Relaxed surfaces of CdZnO2 (Pmc21)

Miller indices refer to the conventional cell with roughly a = 10.7 Å, b = 5.9 Å, c = 5.2 Å. A slab's termination, or an adsorbate's site, needn't be the most stable one. Unless it was free, the lattice is the bulk crystal's, which may come from another functional.

A (010) slab (12 Cd, 24 O and 12 Zn atoms), relaxed in r2SCAN:
48
Lattice="5.2524 0 0 0 10.6904 0 0 0 24.2449" pbc="T T F"
O 3.199 5.345 7.322
O 2.978 2.03 7.37
O 2.978 8.661 7.37
Cd 5.11 1.992 7.484
Cd 5.11 8.698 7.484
Zn 4.989 5.345 7.752
O 0.38 0 8.006
Cd 2.629 0 7.952
Zn 2.583 3.732 8.183
Zn 2.583 6.958 8.183
O 0.615 3.778 8.369
O 0.615 6.912 8.369
O 3.242 3.808 10.105
O 3.242 6.883 10.105
Cd 0.016 0 10.217
O 3.014 0 10.19
Zn 5.206 3.736 10.267
Zn 5.206 6.954 10.267
Cd 2.644 1.946 11.032
O 0.387 1.995 11.024
O 0.387 8.696 11.024
Cd 2.644 8.744 11.032
Zn 2.588 5.345 11.124
O 0.597 5.345 11.222
O 3.223 5.345 13.023
Zn 5.215 5.345 13.121
Cd 0.018 1.946 13.213
O 3.013 1.995 13.221
Cd 0.018 8.744 13.213
O 3.013 8.696 13.221
Cd 2.642 0 14.028
Zn 2.58 3.736 13.978
Zn 2.58 6.954 13.978
O 0.388 0 14.055
O 0.616 3.808 14.14
O 0.616 6.883 14.14
O 3.242 3.778 15.876
O 3.242 6.912 15.876
Zn 5.209 3.732 16.062
Zn 5.209 6.958 16.062
O 3.006 0 16.239
Cd 0.003 0 16.293
Zn 2.363 5.345 16.493
Cd 2.484 1.992 16.761
Cd 2.484 8.698 16.761
O 0.351 2.03 16.875
O 0.572 5.345 16.923
O 0.351 8.661 16.875

A (010) slab (12 Cd, 24 O and 12 Zn atoms), relaxed in r2SCAN:
48
Lattice="5.2524 0 0 0 10.6904 0 0 0 24.286" pbc="T T F"
O 3.008 0 7.306
O 3.219 3.817 7.286
O 3.219 6.873 7.286
Cd 5.159 0 7.438
Zn 5.032 3.753 7.663
Zn 5.032 6.938 7.663
Cd 2.622 1.944 8.049
Cd 2.622 8.747 8.049
O 0.39 1.994 8.078
O 0.39 8.696 8.078
Zn 2.573 5.345 8.231
O 0.591 5.345 8.375
O 3.214 5.345 10.174
O 3.003 2.022 10.296
Cd 5.245 1.967 10.291
Zn 5.179 5.345 10.306
O 3.003 8.668 10.296
Cd 5.245 8.724 10.291
Cd 2.66 0 11.035
O 0.394 0 11.061
Zn 2.591 3.738 11.145
Zn 2.591 6.952 11.145
O 0.612 3.797 11.266
O 0.612 6.894 11.266
O 3.238 3.797 13.02
O 3.238 6.894 13.02
Zn 5.217 3.738 13.141
Zn 5.217 6.952 13.141
O 3.021 0 13.225
Cd 0.033 0 13.251
O 0.377 2.022 13.99
Cd 2.619 1.967 13.995
Zn 2.553 5.345 13.98
O 0.377 8.668 13.99
Cd 2.619 8.724 13.995
O 0.587 5.345 14.112
O 3.217 5.345 15.911
Zn 5.199 5.345 16.055
Cd 5.248 1.944 16.237
O 3.016 1.994 16.208
O 3.016 8.696 16.208
Cd 5.248 8.747 16.237
Zn 2.405 3.753 16.623
Zn 2.405 6.938 16.623
Cd 2.533 0 16.848
O 0.382 0 16.98
O 0.593 3.817 17
O 0.593 6.873 17

A (110) slab (18 Cd, 36 O and 18 Zn atoms), relaxed in r2SCAN:
72
Lattice="5.2524 0 0 0 12.1842 0 0 0 29.9467" pbc="T T F"
O 0.593 1.43 7.233
O 2.991 11.556 7.172
Cd 5.134 11.642 7.255
Zn 2.416 1.118 7.541
Cd 2.631 10.015 8.642
O 0.365 10.06 8.64
O 3.225 2.334 8.797
Zn 5.21 2.332 8.814
O 3.007 7.98 9.201
O 0.591 4.073 9.294
Cd 5.159 8.069 9.26
Zn 2.446 3.956 9.438
O 0.371 1.107 10.407
Cd 2.63 1.079 10.58
Cd 0.016 11.148 10.574
O 3.002 11.148 10.578
O 3.214 5.058 10.792
Zn 5.194 5.055 10.808
Zn 2.576 6.948 10.771
O 0.599 6.905 10.902
Cd 0.016 2.183 12.293
O 0.369 9.771 12.252
Cd 2.633 9.858 12.277
O 3.006 2.269 12.382
Zn 2.569 4.193 12.485
O 0.597 4.269 12.51
O 3.221 7.774 12.459
Zn 5.194 7.857 12.509
O 0.382 0.869 13.999
Cd 2.649 0.878 14.059
Zn 5.201 5.136 14.142
O 3.222 5.15 14.053
Zn 2.563 7.005 14.138
Cd 0 10.92 14.098
O 0.576 7.031 14.188
O 2.998 10.903 14.195
O 0.371 4.086 15.751
Cd 2.626 4.069 15.849
O 3.202 7.958 15.758
Zn 5.189 7.984 15.809
Zn 2.575 9.853 15.805
Cd 0.023 1.927 15.888
O 3.009 1.935 15.948
O 0.596 9.839 15.894
Zn 2.568 7.132 17.438
O 3.224 10.719 17.437
O 0.595 7.215 17.487
Zn 5.196 10.796 17.462
O 0.38 0.536 17.564
Cd 2.642 0.621 17.654
Cd 0.007 5.131 17.669
O 2.996 5.217 17.694
O 3.225 8.084 19.045
Zn 2.568 9.934 19.139
Zn 5.202 8.04 19.175
O 0.588 9.93 19.155
Cd 0.004 1.726 19.367
O 0.376 3.84 19.369
Cd 2.642 3.84 19.373
O 2.997 1.697 19.54
Zn 5.072 11.033 20.509
Cd 2.533 6.92 20.687
O 0.381 7.009 20.745
O 3.217 10.916 20.653
O 0.599 0.471 21.149
Zn 2.583 0.473 21.133
O 2.991 4.929 21.307
Cd 0.005 4.974 21.305
Zn 5.042 1.687 22.406
O 3.219 1.374 22.714
Cd 2.508 3.346 22.691
O 0.365 3.433 22.775

A (100) slab (6 Cd, 12 O and 6 Zn atoms), relaxed in r2SCAN with the first 8 atoms held:
24
Lattice="5.2524 0 0 0 5.8456 0 0 0 23.5563" pbc="T T F"
Cd 5.238 1.049 10.543
O 2.985 1.127 10.495
O 0.359 4.719 10.495
Cd 2.612 4.796 10.543
O 0.371 1.815 12.535
Cd 2.636 1.851 12.535
Cd 0.009 3.995 12.535
O 2.997 4.031 12.535
O 3.231 0.925 7.256
O 0.605 4.92 7.256
Zn 5.075 0.761 7.444
Zn 2.449 5.085 7.444
O 0.597 2.024 8.675
Zn 2.567 1.983 8.729
O 3.223 3.822 8.675
Zn 5.193 3.862 8.729
Cd 0.003 1.002 14.549
Cd 2.629 4.844 14.549
O 3.024 1.15 14.568
O 0.397 4.696 14.568
Zn 2.429 2.23 16.062
Zn 5.055 3.616 16.062
O 0.615 1.968 16.375
O 3.241 3.878 16.375

A (210) slab (18 Cd, 36 O and 18 Zn atoms), relaxed in r2SCAN:
72
Lattice="5.2524 0 0 0 15.842 0 0 0 26.8008" pbc="T T F"
O 0.359 0.206 7.039
Cd 2.506 0.207 7.268
O 3.036 14.153 8.006
Cd 5.202 14.291 8.135
O 0.595 3.936 8.224
Cd 5.248 1.908 8.321
O 3.011 1.972 8.468
Zn 2.432 3.789 8.495
O 0.589 7.1 9.166
O 3.234 5.288 9.349
Zn 5.214 5.307 9.39
Zn 2.428 7.019 9.353
O 0.597 10.336 9.69
Cd 2.615 13.543 10.011
Zn 2.403 10.205 10.072
O 0.373 13.472 10.071
Zn 5.211 8.59 10.179
O 3.234 8.487 10.285
O 0.373 1.155 10.426
Cd 2.634 1.161 10.517
Zn 5.2 11.718 10.844
O 3.229 11.676 10.95
O 0.381 4.818 11.32
Cd 2.629 4.817 11.48
Cd 5.247 15.126 11.466
O 2.996 15.112 11.551
Cd 0.03 2.751 11.873
O 3.015 2.762 11.964
O 0.611 8.411 12.105
Zn 2.571 8.265 12.201
Cd 0.023 6.425 12.756
O 3.017 6.479 12.824
Zn 2.564 11.539 12.815
O 0.583 11.553 12.757
O 3.23 9.741 13.286
Zn 5.212 9.759 13.364
Zn 2.586 14.711 13.437
O 0.603 14.729 13.515
O 0.391 2.149 13.976
Cd 2.649 2.203 14.045
O 3.209 12.917 14.044
Zn 5.19 12.931 13.986
Zn 5.197 0.363 14.6
O 3.237 0.217 14.696
O 0.389 5.866 14.837
Cd 2.656 5.877 14.928
O 0.37 9.358 15.249
Cd 0.002 3.811 15.321
Cd 2.621 9.344 15.335
O 3.007 3.81 15.481
O 0.603 12.794 15.851
Zn 2.573 12.752 15.957
Cd 0.008 7.467 16.284
O 2.999 7.473 16.375
O 0.607 0.141 16.516
Zn 2.584 0.038 16.622
O 2.999 10.998 16.73
Zn 5.029 14.265 16.729
Cd 5.241 10.927 16.79
O 3.223 14.134 17.11
Zn 5.054 1.609 17.448
Zn 2.588 3.321 17.411
O 0.608 3.34 17.452
O 3.216 1.529 17.635
Zn 5.058 4.839 18.306
O 0.385 6.656 18.333
Cd 2.622 6.72 18.479
O 3.221 4.692 18.577
Cd 2.576 10.179 18.665
O 0.409 10.317 18.794
Cd 5.132 8.421 19.533
O 2.985 8.422 19.762
